Relaxed point defects in Li3PaS4 (P2/c)

Each is one defect in a periodic cell, named by the atoms that it adds and removes. Nearby atoms may have rearranged, and its site needn't be the most stable one. Unless it was free, the lattice is the bulk crystal's, which may come from another functional.

One S vacancy (Li18Pa6S23, charge +2), loosely relaxed in r2SCAN:
47
Lattice="-6.4967 7.6234 -0.0119 2.2986 7.6234 -6.2664 -4.1981 -7.6234 -6.2784" pbc="T T T"
Pa -5.715 2.691 -10.997
Li -2.717 0.624 -10.821
Li -5.545 6.415 -10.826
S -4.66 8.561 -9.496
S -4.635 0.939 -9.448
S -7.848 2.925 -9.408
S -1.305 2.936 -9.445
S -4.702 4.617 -9.358
S -7.882 6.676 -9.43
Li -3.74 -4.649 -8.098
Li -6.625 0.828 -8.058
Pa -6.882 4.91 -7.86
Li -3.642 -0.739 -7.831
Li -3.612 2.704 -7.82
Pa -0.404 4.968 -7.804
Li -3.62 6.842 -7.795
Li -6.897 8.494 -7.816
Li -3.582 10.35 -7.773
S 0.817 6.709 -6.378
S -5.855 -4.655 -6.281
S -2.547 -3.127 -6.288
S -5.872 -0.896 -6.298
S -5.926 2.895 -6.264
S -2.545 4.692 -6.284
S -5.823 6.638 -6.32
S -5.903 10.62 -6.276
S -2.607 0.947 -6.216
S -2.611 8.576 -6.225
S -2.514 12.312 -6.242
Li -4.778 -2.728 -4.715
Li -1.526 -0.801 -4.691
Li -4.743 0.761 -4.718
Pa -1.546 2.718 -4.706
Li -4.698 4.942 -4.727
Li -1.571 6.747 -4.695
Li -4.785 8.403 -4.722
Li -4.769 12.523 -4.738
Pa -7.922 2.796 -4.599
S -0.415 1.021 -3.151
S -0.573 4.75 -3.162
S -3.757 -0.949 -3.092
S -3.685 2.993 -3.144
S -7 4.695 -3.137
S -3.804 6.729 -3.036
Li -6.046 6.67 -1.858
Li -2.661 0.923 -1.579
Pa -2.701 4.953 -1.554

One S vacancy (Li18Pa6S23, charge +1, atomic moments summing to 0.9 μB), loosely relaxed in r2SCAN:
47
Lattice="-6.4967 7.6234 -0.0119 2.2986 7.6234 -6.2664 -4.1981 -7.6234 -6.2784" pbc="T T T"
Pa -5.713 2.692 -10.999
Li -2.698 0.614 -10.804
Li -5.531 6.447 -10.792
S -4.641 0.927 -9.454
S -4.653 8.524 -9.457
S -7.855 2.916 -9.435
S -1.389 2.927 -9.413
S -4.712 4.61 -9.366
S -7.893 6.648 -9.416
Li -3.733 -4.625 -8.096
Li -6.613 0.851 -8.034
Li -3.628 -0.758 -7.821
Li -3.587 2.719 -7.839
Pa -6.89 4.88 -7.833
Pa -0.391 4.936 -7.837
Li -3.619 6.842 -7.815
Li -6.882 8.49 -7.844
Li -3.595 10.335 -7.787
S 0.812 6.705 -6.377
S -5.869 -4.656 -6.292
S -2.578 -3.074 -6.328
S -5.86 -0.905 -6.3
S -5.915 2.887 -6.301
S -2.54 4.701 -6.276
S -5.824 6.635 -6.313
S -5.888 10.598 -6.268
S -2.61 0.949 -6.214
S -2.608 8.572 -6.226
S -2.51 12.318 -6.233
Li -4.765 12.524 -4.755
Li -4.756 -2.748 -4.705
Li -1.526 -0.803 -4.688
Li -4.777 0.767 -4.702
Pa -1.544 2.732 -4.728
Li -4.722 4.93 -4.728
Li -1.564 6.739 -4.714
Li -4.791 8.413 -4.73
Pa -7.941 2.829 -4.552
S -0.416 1.039 -3.152
S -0.581 4.758 -3.17
S -3.747 -0.945 -3.11
S -3.677 2.994 -3.146
S -6.942 4.736 -3.106
S -3.793 6.746 -3.033
Li -6.065 6.679 -1.853
Li -2.656 0.897 -1.583
Pa -2.705 4.957 -1.555

One Li vacancy (Li17Pa6S24, charge -1), loosely relaxed in r2SCAN:
47
Lattice="-6.4967 7.6234 -0.0119 2.2986 7.6234 -6.2664 -4.1981 -7.6234 -6.2784" pbc="T T T"
Li -2.47 0.767 -10.987
Pa -5.697 2.702 -10.992
Li -5.674 6.718 -11.009
S -4.622 0.943 -9.481
S -4.617 8.571 -9.488
S -7.86 2.944 -9.439
S -1.319 2.894 -9.367
S -4.747 4.648 -9.402
S -7.962 6.671 -9.379
Li -6.886 0.86 -7.88
Li -3.636 2.72 -7.858
Pa -6.873 4.922 -7.858
Pa -0.395 4.936 -7.861
Li -3.609 6.872 -7.857
Li -6.856 8.524 -7.881
Li -3.619 10.346 -7.85
Li -3.615 -4.889 -7.837
Li -3.635 -0.769 -7.838
S -5.82 -0.902 -6.408
S -5.926 -4.723 -6.343
S -2.501 -2.98 -6.302
S -5.884 2.955 -6.276
S -2.525 4.667 -6.282
S 0.725 6.644 -6.309
S -5.787 6.676 -6.337
S -5.882 10.588 -6.273
S -2.516 12.295 -6.284
S -2.62 0.946 -6.226
S -9.124 0.951 -6.241
S -2.636 8.583 -6.205
Li -1.551 -0.898 -4.696
Li -4.779 0.66 -4.715
Pa -8.039 2.701 -4.73
Pa -1.527 2.693 -4.71
Li -4.782 4.898 -4.721
Li -1.529 6.74 -4.715
Li -4.77 8.376 -4.714
Li -4.771 12.514 -4.719
S -0.427 0.954 -3.2
S -3.671 2.977 -3.168
S -7.033 4.671 -3.155
S -0.529 4.671 -3.147
S -3.778 6.657 -3.11
S -3.722 -0.887 -3.02
Pa -2.66 4.933 -1.569
Li -5.926 6.867 -1.58
Li -2.67 0.88 -1.526

One Pa vacancy (Li18Pa5S24, charge -5), loosely relaxed in r2SCAN:
47
Lattice="-6.4967 7.6234 -0.0119 2.2986 7.6234 -6.2664 -4.1981 -7.6234 -6.2784" pbc="T T T"
Li -2.192 0.869 -10.997
Pa -5.695 2.673 -10.95
Li -5.794 7.348 -10.91
S -4.557 0.913 -9.521
S -7.884 2.906 -9.443
S -4.778 4.629 -9.428
S -7.902 6.628 -9.376
S -1.456 2.94 -9.341
S -4.543 8.563 -9.347
Li -6.633 8.583 -8.207
Li -3.716 10.358 -8.056
Pa -0.319 4.787 -7.986
Li -3.631 2.799 -7.86
Li -3.644 6.938 -7.939
Li -3.454 -0.865 -7.782
Pa -6.902 4.821 -7.731
Li -3.501 -4.942 -7.598
Li -7.13 1.035 -7.455
S -2.594 -2.806 -6.39
S -9.234 0.821 -6.382
S -5.8 2.951 -6.368
S -5.888 -4.642 -6.306
S -5.794 -0.932 -6.35
S -2.466 4.662 -6.268
S -5.784 6.63 -6.27
S 0.599 6.593 -6.314
S -2.514 12.194 -6.294
S -2.652 0.966 -6.196
S -2.568 8.538 -6.199
S -5.837 10.529 -6.243
Li -4.533 -2.841 -4.754
Li -1.478 6.686 -4.755
Li -1.53 -1.013 -4.712
Li -5.073 0.941 -4.688
Pa -1.532 2.705 -4.737
Li -5.023 4.76 -4.677
Li -4.776 8.356 -4.73
Li -4.736 12.554 -4.73
S -0.464 0.969 -3.213
S -3.684 6.657 -3.184
S -3.722 -0.988 -3.145
S -3.65 2.956 -3.133
S -0.554 4.675 -3.141
S -6.914 4.86 -3.026
Li -2.688 0.764 -1.581
Pa -2.7 4.974 -1.579
Li -6.1 6.847 -1.525

One Pa vacancy (Li18Pa5S24, charge -4, atomic moments summing to 0.6 μB), loosely relaxed in r2SCAN:
47
Lattice="-6.4967 7.6234 -0.0119 2.2986 7.6234 -6.2664 -4.1981 -7.6234 -6.2784" pbc="T T T"
Pa -5.718 2.689 -10.961
Li -2.237 0.908 -10.851
Li -5.794 6.983 -10.866
S -4.585 0.919 -9.536
S -4.625 8.567 -9.481
S -7.894 2.898 -9.439
S -4.796 4.656 -9.444
S -7.93 6.612 -9.351
S -1.463 2.955 -9.319
Li -6.681 8.557 -8.157
Li -3.733 10.355 -8.092
Pa -0.318 4.811 -7.986
Li -3.678 6.878 -7.96
Li -3.631 2.804 -7.856
Li -3.464 -0.881 -7.764
Pa -6.916 4.811 -7.718
Li -3.52 -4.918 -7.599
Li -7.082 0.989 -7.524
S -2.593 -2.832 -6.362
S -5.784 -0.934 -6.352
S -5.791 2.941 -6.379
S -5.89 -4.645 -6.301
S -5.766 6.648 -6.302
S 0.685 6.63 -6.347
S -5.833 10.54 -6.257
S -2.509 12.256 -6.297
S -9.167 0.886 -6.201
S -2.63 0.965 -6.184
S -2.444 4.692 -6.249
S -2.597 8.58 -6.247
Li -5.038 0.959 -4.759
Li -1.457 6.724 -4.795
Li -4.56 -2.828 -4.738
Li -1.536 -0.993 -4.711
Pa -1.507 2.714 -4.734
Li -4.989 4.779 -4.697
Li -4.777 8.372 -4.74
Li -4.746 12.558 -4.729
S -0.425 0.998 -3.165
S -3.755 -0.958 -3.126
S -3.645 2.974 -3.141
S -0.545 4.697 -3.148
S -6.934 4.837 -3.066
S -3.726 6.703 -3.107
Li -2.68 0.784 -1.583
Pa -2.677 4.963 -1.58
Li -6.035 6.747 -1.615

One interstitial S atom (Li18Pa6S25, charge -2), loosely relaxed in r2SCAN:
49
Lattice="-6.4967 7.6234 -0.0119 2.2986 7.6234 -6.2664 -4.1981 -7.6234 -6.2784" pbc="T T T"
Li -2.417 0.775 -10.974
Li -5.77 6.871 -10.993
Pa -5.723 2.718 -10.909
S -4.518 8.668 -9.706
S -4.592 0.913 -9.476
S -7.864 2.988 -9.449
S -1.341 2.969 -9.43
S -4.683 4.653 -9.403
S -7.976 6.666 -9.404
Li -3.527 6.932 -8.247
Li -6.863 8.563 -8.203
Li -3.528 -5.029 -7.891
Li -3.591 -0.877 -7.867
Li -3.698 2.68 -7.854
Li -7.018 0.889 -7.813
Pa -0.426 4.855 -7.722
Pa -6.792 5.081 -7.708
Li -3.709 10.065 -7.723
S -5.453 7.119 -6.942
S -2.757 -3.133 -6.612
S -5.912 2.686 -6.557
S -5.925 -4.688 -6.281
S -5.775 -0.991 -6.34
S -2.622 0.903 -6.21
S -9.12 0.997 -6.187
S -2.615 4.595 -6.231
S 0.659 6.643 -6.225
S -2.512 8.559 -6.203
S -2.491 12.335 -6.183
S -5.933 10.516 -6.087
S -6.748 5.317 -5.072
Li -4.857 0.863 -4.957
Li -4.741 -2.797 -4.769
Pa -7.923 2.934 -4.8
Li -4.809 8.35 -4.848
Li -1.474 6.781 -4.671
Pa -1.586 2.658 -4.642
Li -4.487 4.887 -4.58
Li -4.744 12.482 -4.643
Li -1.813 -0.658 -4.519
S -0.629 4.684 -3.161
S -3.708 -1.003 -3.1
S -0.483 0.905 -3.126
S -3.717 2.947 -3.1
S -3.798 6.681 -3.059
S -6.988 4.372 -2.466
Li -2.675 0.829 -1.468
Pa -2.712 4.911 -1.53
Li -5.985 6.786 -1.469

One interstitial Li atom (Li19Pa6S24, charge +1), relaxed in r2SCAN:
49
Lattice="-6.4967 7.6234 -0.0119 2.2986 7.6234 -6.2664 -4.1981 -7.6234 -6.2784" pbc="T T T"
Li -2.486 0.758 -11.013
Pa -5.766 2.691 -11.011
Li -5.74 6.742 -10.973
S -4.653 0.96 -9.51
S -1.38 2.934 -9.387
S -7.877 2.958 -9.423
S -4.753 4.645 -9.405
S -7.937 6.667 -9.394
S -4.661 8.578 -9.448
Li -3.639 -0.77 -8.197
Li -6.876 0.907 -7.853
Li -3.64 2.708 -7.851
Pa -6.878 4.92 -7.859
Li -3.637 6.874 -7.854
Li -6.865 8.502 -7.851
Li -3.624 -4.894 -7.836
Pa -0.382 4.933 -7.842
Li -3.639 10.365 -7.839
S -5.903 -4.668 -6.282
S -2.537 -2.983 -6.295
S -5.759 -0.942 -6.319
S -5.895 2.946 -6.267
S -2.513 4.644 -6.282
S -5.748 6.651 -6.345
S 0.699 6.674 -6.341
S -2.629 8.575 -6.255
S -5.877 10.589 -6.283
S -2.518 12.306 -6.294
S -9.113 0.946 -6.233
S -2.586 0.933 -6.24
Li -3.571 -1.025 -5.467
Pa -8.045 2.68 -4.709
Pa -1.501 2.699 -4.705
Li -4.728 4.874 -4.725
Li -1.549 6.742 -4.739
Li -4.736 8.395 -4.718
Li -4.771 12.521 -4.738
Li -4.89 1.117 -4.587
Li -7.516 6.729 -4.596
Li -5.016 -3.012 -4.527
S -0.396 0.981 -3.163
S -3.652 2.953 -3.153
S -3.798 -0.954 -3.121
S -7.028 4.659 -3.146
S -0.532 4.677 -3.141
S -3.756 6.675 -3.087
Li -2.677 0.89 -1.578
Pa -2.672 4.942 -1.578
Li -5.902 6.855 -1.544

One interstitial Pa atom (Li18Pa7S24, charge +5), loosely relaxed in r2SCAN:
49
Lattice="-6.4967 7.6234 -0.0119 2.2986 7.6234 -6.2664 -4.1981 -7.6234 -6.2784" pbc="T T T"
Pa -5.837 2.872 -11.066
Pa -2.325 1.037 -11.03
Li -5.423 6.744 -11.046
Li -4.143 -1.171 -10.174
S -4.504 1.106 -9.547
S -1.228 2.932 -9.497
S -4.703 4.746 -9.496
S -4.514 8.635 -9.506
S -7.812 3.026 -9.381
S -8.09 6.746 -9.409
Li -3.574 6.912 -7.973
Li -3.472 -4.911 -7.946
Li -6.729 0.948 -7.873
Li -3.556 10.48 -7.899
Pa -6.736 4.992 -7.839
Pa -0.339 4.963 -7.831
Li -3.531 2.802 -7.741
Li -6.734 8.632 -7.738
Li -3.452 -0.93 -7.327
S -5.711 -0.903 -6.363
S -5.689 3.005 -6.362
S -5.651 6.735 -6.388
S -2.458 4.692 -6.313
S -2.632 8.779 -6.345
S -5.832 10.669 -6.299
S -2.474 12.472 -6.326
S -5.805 -4.68 -6.217
S -2.323 -2.915 -6.229
S -2.51 0.994 -6.238
S -8.977 1.052 -6.219
S 0.781 6.789 -6.227
Li -2.401 6.811 -5.137
Li -4.55 12.339 -4.842
Li -4.712 -2.631 -4.717
Li -1.404 -0.826 -4.699
Li -4.632 0.798 -4.729
Pa -1.468 2.7 -4.687
Pa -7.665 2.859 -4.689
Li -4.684 4.95 -4.717
Li -4.836 8.513 -4.717
S -0.405 0.961 -3.167
S -3.681 -0.946 -3.073
S -3.616 3.053 -3.145
S -6.932 4.795 -3.062
S -3.669 6.809 -3.126
S -0.416 4.503 -2.95
Li -5.823 6.84 -1.775
Li -2.709 1.017 -1.69
Pa -2.631 5.025 -1.625

One interstitial Pa atom (Li18Pa7S24, charge +4, atomic moments summing to 0.9 μB), loosely relaxed in r2SCAN:
49
Lattice="-6.4967 7.6234 -0.0119 2.2986 7.6234 -6.2664 -4.1981 -7.6234 -6.2784" pbc="T T T"
Li -5.416 6.768 -11.052
Pa -2.264 1.054 -11.026
Pa -5.814 2.859 -11.046
Li -4.182 -1.127 -10.196
S -4.499 1.124 -9.531
S -4.704 4.755 -9.487
S -4.542 8.619 -9.489
S -7.811 3.02 -9.387
S -1.273 2.967 -9.449
S -8.083 6.729 -9.384
Li -3.579 6.909 -7.994
Li -3.456 -4.897 -7.942
Pa -0.322 4.946 -7.853
Li -3.572 10.464 -7.911
Li -6.743 0.965 -7.85
Li -3.521 2.81 -7.757
Pa -6.743 4.982 -7.831
Li -6.723 8.624 -7.748
Li -3.445 -0.904 -7.363
S -5.699 -0.904 -6.365
S -5.65 6.727 -6.373
S -2.359 -2.9 -6.251
S -8.931 1.029 -6.288
S -5.715 3.008 -6.336
S -2.456 4.678 -6.312
S -2.617 8.773 -6.343
S -5.817 10.645 -6.29
S -2.457 12.459 -6.323
S -5.807 -4.66 -6.226
S -2.516 0.994 -6.229
S 0.795 6.775 -6.229
Li -2.431 6.781 -5.171
Li -4.559 12.358 -4.839
Li -4.707 -2.626 -4.702
Li -1.416 -0.836 -4.68
Li -4.657 0.807 -4.708
Pa -1.462 2.708 -4.693
Pa -7.751 2.843 -4.672
Li -4.723 4.917 -4.702
Li -4.828 8.521 -4.725
S -0.391 0.966 -3.171
S -3.68 -0.932 -3.079
S -3.602 3.039 -3.136
S -6.91 4.796 -3.076
S -3.649 6.801 -3.136
S -0.405 4.521 -2.971
Li -5.816 6.843 -1.761
Li -2.695 0.999 -1.677
Pa -2.617 5.021 -1.631

S in place of one Li atom (Li17Pa6S25, charge +1), loosely relaxed in r2SCAN:
48
Lattice="-6.4967 7.6234 -0.0119 2.2986 7.6234 -6.2664 -4.1981 -7.6234 -6.2784" pbc="T T T"
Pa -5.566 2.648 -11.09
S -3.398 0.728 -11.011
Li -5.787 6.761 -10.987
S -7.69 2.827 -9.464
S -4.657 8.573 -9.456
S -4.649 0.603 -9.421
S -1.37 3.024 -9.363
S -4.614 4.521 -9.434
S -7.869 6.524 -9.321
Pa -0.405 4.947 -7.857
Li -3.634 6.885 -7.876
Li -6.861 8.402 -7.864
Li -3.623 10.386 -7.863
Li -3.627 -4.872 -7.828
Pa -6.762 4.816 -7.849
Li -3.456 -0.981 -7.671
Li -7.17 0.916 -7.688
Li -3.499 2.768 -7.745
S -5.803 -4.441 -6.446
S -5.793 -0.851 -6.395
S -2.464 -2.974 -6.302
S -2.535 4.675 -6.319
S -5.731 6.633 -6.35
S -2.532 8.577 -6.297
S -5.87 10.654 -6.278
S -2.484 12.264 -6.259
S -9.127 0.97 -6.227
S -2.562 0.958 -6.241
S -5.857 2.881 -6.22
S 0.64 6.723 -6.049
Li -4.762 -2.663 -4.786
Li -4.797 0.811 -4.755
Li -1.887 6.577 -4.755
Li -4.776 8.438 -4.768
Li -1.448 -0.881 -4.744
Pa -8.045 2.689 -4.698
Pa -1.515 2.713 -4.699
Li -4.831 4.889 -4.709
Li -4.654 12.392 -4.603
S -0.463 0.971 -3.156
S -3.682 3.002 -3.191
S -0.558 4.719 -3.201
S -3.842 6.744 -3.154
S -3.745 -0.922 -3.082
S -7.063 4.704 -3.107
Li -2.727 1.056 -1.737
Pa -2.703 5.032 -1.635
Li -5.849 6.972 -1.601

S in place of one Li atom (Li17Pa6S25, charge +3), loosely relaxed in r2SCAN:
48
Lattice="-6.4967 7.6234 -0.0119 2.2986 7.6234 -6.2664 -4.1981 -7.6234 -6.2784" pbc="T T T"
Li -2.478 0.777 -11.004
Pa -5.708 2.673 -10.997
Li -5.748 6.724 -10.997
S -7.909 2.907 -9.459
S -4.608 0.99 -9.428
S -1.359 2.951 -9.431
S -4.801 4.72 -9.415
S -4.678 8.528 -9.435
S -7.977 6.655 -9.341
Li -3.709 2.953 -8.084
Li -6.816 8.628 -8.068
Li -3.705 -0.915 -7.994
Li -3.41 6.97 -7.993
Pa -6.961 4.83 -7.92
Pa -0.353 4.928 -7.887
Li -6.865 0.86 -7.842
Li -3.637 10.317 -7.826
Li -3.594 -4.742 -7.612
S -5.887 -4.691 -6.287
S -2.503 -2.959 -6.297
S -5.757 -0.951 -6.344
S -9.129 0.984 -6.285
S -5.856 2.998 -6.306
S -2.598 4.649 -6.33
S 0.691 6.657 -6.325
S -5.953 10.557 -6.26
S -2.532 12.261 -6.276
S -2.643 8.538 -6.201
S -2.482 0.723 -6.087
S -6.021 6.841 -6.098
S -1.214 -0.479 -4.934
Li -4.753 12.523 -4.764
Li -4.748 -2.711 -4.734
Pa -8.001 2.673 -4.722
Pa -1.547 2.893 -4.731
Li -1.505 6.791 -4.69
Li -4.89 0.657 -4.607
Li -4.545 8.485 -4.599
Li -4.806 4.803 -4.549
S -0.49 0.736 -3.4
S -3.616 2.921 -3.16
S -3.769 -0.95 -3.085
S -6.982 4.574 -3.105
S -0.488 4.615 -3.091
S -3.76 6.636 -3.073
Li -2.832 0.821 -1.453
Pa -2.684 4.936 -1.53
Li -5.849 6.646 -1.399

S in place of one Li atom (Li17Pa6S25, charge -1), loosely relaxed in r2SCAN:
48
Lattice="-6.4967 7.6234 -0.0119 2.2986 7.6234 -6.2664 -4.1981 -7.6234 -6.2784" pbc="T T T"
Li -2.442 0.774 -11.054
Pa -5.687 2.663 -10.996
Li -5.817 6.746 -10.818
S -4.495 0.932 -9.569
S -7.849 2.918 -9.414
S -7.868 6.641 -9.394
S -4.594 8.6 -9.427
S -1.31 2.886 -9.342
S -4.728 4.544 -9.31
Li -3.322 -0.698 -7.984
Li -7.304 0.957 -7.964
Li -3.677 -4.915 -7.781
Li -3.586 2.687 -7.815
Pa -6.843 4.878 -7.806
Pa -0.378 4.911 -7.814
Li -3.586 6.842 -7.822
Li -6.795 8.532 -7.825
Li -3.575 10.343 -7.816
S -5.511 -0.403 -7.082
S -5.933 -4.861 -6.378
S -2.494 -2.986 -6.281
S 0.766 6.596 -6.268
S -5.761 6.656 -6.32
S -2.538 12.199 -6.298
S -9.072 0.91 -6.206
S -2.541 0.932 -6.184
S -5.862 2.973 -6.193
S -2.502 4.65 -6.236
S -2.644 8.517 -6.162
S -5.863 10.56 -6.237
S -5.932 -1.6 -5.452
Pa -8.021 2.711 -4.681
Pa -1.495 2.687 -4.65
Li -4.761 4.869 -4.674
Li -1.515 6.709 -4.679
Li -4.776 8.334 -4.691
Li -4.743 12.461 -4.705
Li -1.552 -0.912 -4.644
Li -4.698 0.786 -4.562
S -0.388 0.927 -3.16
S -3.637 2.984 -3.125
S -0.496 4.632 -3.101
S -7.029 4.678 -3.124
S -3.811 6.597 -3.079
S -3.674 -0.871 -2.946
Li -5.939 6.796 -1.563
Li -2.649 0.83 -1.454
Pa -2.608 4.957 -1.478

S in place of one Li atom (Li17Pa6S25, charge -3), loosely relaxed in r2SCAN:
48
Lattice="-6.4967 7.6234 -0.0119 2.2986 7.6234 -6.2664 -4.1981 -7.6234 -6.2784" pbc="T T T"
Li -2.48 0.862 -11.292
Pa -5.45 2.962 -11.039
Li -5.795 6.807 -10.868
S -4.34 1.061 -9.733
S -7.739 2.973 -9.439
S -7.817 6.623 -9.403
S -4.584 8.526 -9.427
S -1.302 2.852 -9.294
S -4.646 4.441 -8.742
Li -3.454 -0.657 -8.18
Li -7.204 0.944 -8.062
Li -3.456 10.295 -7.855
Li -3.657 -4.927 -7.82
Pa -0.406 4.897 -7.807
Li -3.642 6.783 -7.753
Li -6.823 8.497 -7.781
Li -3.74 2.471 -7.666
Pa -6.894 4.866 -7.722
S -5.515 -0.339 -7.038
S -2.627 12.205 -6.494
S 0.775 6.593 -6.32
S -2.561 -3.047 -6.218
S -9.05 0.883 -6.237
S -2.493 0.936 -6.169
S -2.465 4.709 -6.158
S -5.808 6.668 -6.23
S -5.879 10.571 -6.238
S -5.885 2.949 -6.055
S -2.584 8.659 -6.119
S -6.306 -2.433 -5.092
Li -4.784 0.557 -4.825
Li -4.681 8.397 -4.72
Li -4.675 12.453 -4.749
Li -1.489 -0.865 -4.632
Pa -8.044 2.667 -4.642
Pa -1.49 2.726 -4.6
Li -4.719 4.867 -4.628
Li -1.538 6.907 -4.649
S -0.299 0.929 -3.215
S -3.624 3.042 -3.157
S -7.067 4.672 -3.131
S -0.417 4.688 -3.108
S -3.76 6.637 -3.124
S -3.721 -0.909 -2.993
Li -5.872 6.724 -1.614
Li -2.894 0.772 -1.39
Pa -2.491 5.113 -1.391
S -1.71 2.59 -0.381

S in place of one Li atom (Li17Pa6S25, charge +2, atomic moments summing to 0.7 μB), loosely relaxed in r2SCAN:
48
Lattice="-6.4967 7.6234 -0.0119 2.2986 7.6234 -6.2664 -4.1981 -7.6234 -6.2784" pbc="T T T"
Li -2.467 0.777 -10.987
Pa -5.728 2.696 -10.976
Li -5.763 6.747 -10.993
S -4.753 4.702 -9.464
S -4.649 8.567 -9.483
S -4.607 0.987 -9.427
S -7.896 2.944 -9.44
S -1.355 2.942 -9.415
S -7.963 6.683 -9.36
Li -3.703 2.94 -8.091
Li -3.674 -0.924 -8.008
Li -6.7 8.478 -8.012
Pa -6.873 4.91 -7.871
Pa -0.363 4.915 -7.872
Li -3.631 6.89 -7.871
Li -3.622 10.326 -7.853
Li -6.872 0.898 -7.849
Li -3.524 -4.705 -7.641
S -5.689 6.679 -6.402
S -5.898 -4.676 -6.296
S -2.501 -2.94 -6.288
S -5.749 -0.947 -6.347
S -9.143 0.992 -6.294
S -5.849 2.954 -6.298
S -2.568 4.603 -6.318
S 0.686 6.646 -6.317
S -2.543 12.283 -6.282
S -2.605 8.565 -6.218
S -5.936 10.541 -6.249
S -2.537 0.743 -6.021
Li -4.614 8.337 -4.777
Li -4.772 -2.732 -4.721
S -1.463 -0.44 -4.733
Pa -8.007 2.702 -4.747
Pa -1.525 2.884 -4.702
Li -4.826 4.885 -4.692
Li -1.487 6.816 -4.694
Li -4.718 12.534 -4.723
Li -4.915 0.676 -4.613
S -0.527 0.745 -3.339
S -3.613 2.942 -3.154
S -6.995 4.602 -3.101
S -0.484 4.643 -3.089
S -3.768 6.656 -3.08
S -3.883 -0.964 -2.998
Pa -2.693 4.951 -1.529
Li -2.845 0.823 -1.429
Li -5.855 6.653 -1.395

S in place of one Pa atom (Li18Pa5S25, charge +1), loosely relaxed in r2SCAN:
48
Lattice="-6.4967 7.6234 -0.0119 2.2986 7.6234 -6.2664 -4.1981 -7.6234 -6.2784" pbc="T T T"
Pa -5.717 2.72 -10.997
Li -5.671 6.579 -10.993
Li -2.582 0.675 -10.884
S -4.904 8.82 -9.605
S -4.62 0.959 -9.473
S -1.289 2.79 -9.534
S -7.857 2.941 -9.443
S -4.705 4.639 -9.394
S -7.901 6.665 -9.301
Li -6.72 1.007 -7.864
Pa -0.237 4.952 -7.885
Li -3.619 -4.745 -7.812
Li -3.605 -0.756 -7.795
Pa -6.841 4.81 -7.755
Li -3.624 10.501 -7.845
Li -3.886 2.687 -7.715
Li -6.946 8.44 -7.686
Li -3.479 6.572 -7.582
S -2.577 -2.832 -6.364
S -2.432 4.631 -6.376
S -5.878 -4.623 -6.3
S -5.773 -0.918 -6.301
S -5.863 2.909 -6.308
S -5.715 6.641 -6.308
S 0.796 6.705 -6.334
S -2.602 8.618 -6.282
S -5.848 10.569 -6.306
S -2.498 12.341 -6.271
S -2.605 0.954 -6.206
S -9.141 1.048 -5.916
Li -4.661 -2.715 -4.814
Li -4.831 0.972 -4.835
Li -1.545 -0.959 -4.723
Pa -1.488 2.721 -4.732
Li -4.962 4.79 -4.667
Li -1.495 6.76 -4.748
Li -4.754 8.416 -4.717
Li -4.734 12.52 -4.726
S -8.481 2.277 -4.471
S -0.411 1.03 -3.15
S -3.655 2.997 -3.167
S -0.537 4.734 -3.172
S -3.81 -0.954 -3.067
S -6.987 4.812 -3.113
S -3.751 6.763 -3.021
Li -6.032 6.659 -1.828
Li -2.666 0.908 -1.588
Pa -2.668 4.97 -1.573

S in place of one Pa atom (Li18Pa5S25, charge -1), loosely relaxed in r2SCAN:
48
Lattice="-6.4967 7.6234 -0.0119 2.2986 7.6234 -6.2664 -4.1981 -7.6234 -6.2784" pbc="T T T"
Pa -5.718 2.728 -10.963
Li -2.495 0.662 -10.867
Li -5.756 6.6 -10.88
S -4.813 8.716 -9.577
S -4.613 0.956 -9.479
S -1.177 2.776 -9.535
S -7.881 2.91 -9.431
S -4.733 4.658 -9.41
S -7.913 6.615 -9.351
Pa -0.26 4.946 -7.909
Li -3.663 10.472 -7.9
Li -3.495 -0.885 -7.782
Li -6.79 1.018 -7.763
Li -6.921 8.393 -7.795
Li -3.588 -4.738 -7.738
Li -3.88 2.69 -7.713
Pa -6.913 4.821 -7.73
Li -3.522 6.572 -7.599
S -2.602 -2.796 -6.369
S -2.435 4.643 -6.376
S -5.89 -4.613 -6.29
S -5.832 -0.897 -6.317
S -5.823 2.949 -6.324
S -5.749 6.671 -6.311
S 0.76 6.711 -6.344
S -2.601 8.611 -6.261
S -5.841 10.596 -6.285
S -2.512 12.326 -6.269
S -2.586 0.982 -6.226
S -9.083 1.083 -5.935
Li -4.635 -2.671 -4.877
Li -4.887 0.988 -4.859
Li -1.554 -0.973 -4.758
Pa -1.49 2.73 -4.718
Li -4.978 4.805 -4.697
Li -1.474 6.778 -4.738
Li -4.76 8.4 -4.716
Li -4.747 12.536 -4.688
S -8.295 2.28 -4.489
S -3.655 2.998 -3.165
S -0.564 4.743 -3.181
S -3.832 -0.949 -3.069
S -0.42 1.033 -3.135
S -6.986 4.806 -3.099
S -3.778 6.753 -3.038
Li -6.058 6.667 -1.822
Li -2.688 0.91 -1.589
Pa -2.682 4.986 -1.579

S in place of one Pa atom (Li18Pa5S25, charge -3), loosely relaxed in r2SCAN:
48
Lattice="-6.4967 7.6234 -0.0119 2.2986 7.6234 -6.2664 -4.1981 -7.6234 -6.2784" pbc="T T T"
Pa -5.729 2.71 -10.968
Li -2.3 0.797 -10.916
Li -5.773 6.592 -10.9
S -4.552 8.522 -9.703
S -4.657 0.934 -9.494
S -4.824 4.706 -9.456
S -7.894 2.932 -9.447
S -7.924 6.657 -9.364
S -1.707 3.169 -9.173
Li -3.723 10.445 -8.017
Pa -0.379 4.917 -7.925
Li -6.977 8.538 -7.918
Li -3.485 -0.905 -7.77
Li -6.775 1.023 -7.755
Li -3.688 2.874 -7.77
Li -3.501 -4.815 -7.724
Pa -6.92 4.843 -7.724
Li -3.619 6.681 -7.71
S -2.59 -2.817 -6.354
S -5.732 -0.954 -6.355
S -5.74 2.999 -6.39
S -5.884 -4.655 -6.286
S -8.868 0.871 -6.276
S -5.792 6.701 -6.302
S 0.704 6.699 -6.307
S -2.649 8.627 -6.26
S -5.862 10.571 -6.277
S -2.512 12.299 -6.283
S -2.582 0.992 -6.194
S -2.465 4.779 -6.145
Li -4.842 0.982 -4.897
Li -1.454 6.752 -4.779
Li -4.58 -2.716 -4.706
Li -1.524 -0.996 -4.705
Pa -1.494 2.749 -4.701
Li -5.005 4.802 -4.678
Li -4.777 8.389 -4.699
Li -4.776 12.572 -4.719
S -8.355 1.844 -4.517
S -3.82 -0.844 -3.067
S -0.407 1.032 -3.125
S -3.648 2.99 -3.135
S -0.516 4.708 -3.118
S -7.009 4.81 -3.067
S -3.766 6.717 -3.049
Li -6.103 6.632 -1.687
Li -2.671 0.874 -1.561
Pa -2.665 4.97 -1.574
